Relaxed structures: Fm-3m PbSe(110) on F-43m CdSe(110)

1 cell of PbSe(110) on 1 of CdSe(110), with [1-10] along [1-10]; the film is strained by −0.6% and −0.6% in the plane and +0.6% along its normal. The learned potential PET-MAD placed the film on the substrate, for up to three pairs of terminations. DFT then relaxed up to 6 Å on each side of the interface, with the rest of the substrate held and the rest of the film rigid, and the same atoms of each slab alone.

The strained slab of Fm-3m PbSe(110) alone (11 Pb and 11 Se atoms), relaxed in r2SCAN+rVV10:
22
Lattice="4.3211 0 0 0 6.1109 0 0 0 35.84" pbc="T T F"
Pb 4.285 2.035 7.149
Se 4.284 5.334 7.069
Pb 2.123 5.241 9.034
Se 2.124 2.217 9.077
Se 4.285 5.319 11.432
Pb 4.285 2.156 11.463
Se 2.125 2.218 13.546
Pb 2.125 5.274 13.546
Pb 4.285 2.218 15.732
Se 4.285 5.274 15.732
Se 2.125 2.218 17.919
Pb 2.125 5.274 17.919
Pb 4.285 2.218 20.105
Se 4.285 5.274 20.105
Se 2.125 2.218 22.291
Pb 2.125 5.274 22.291
Pb 4.287 2.229 24.383
Se 4.288 5.243 24.378
Se 2.126 2.209 26.782
Pb 2.123 5.281 26.8
Pb 4.286 2.389 28.723
Se 4.28 5.194 28.751
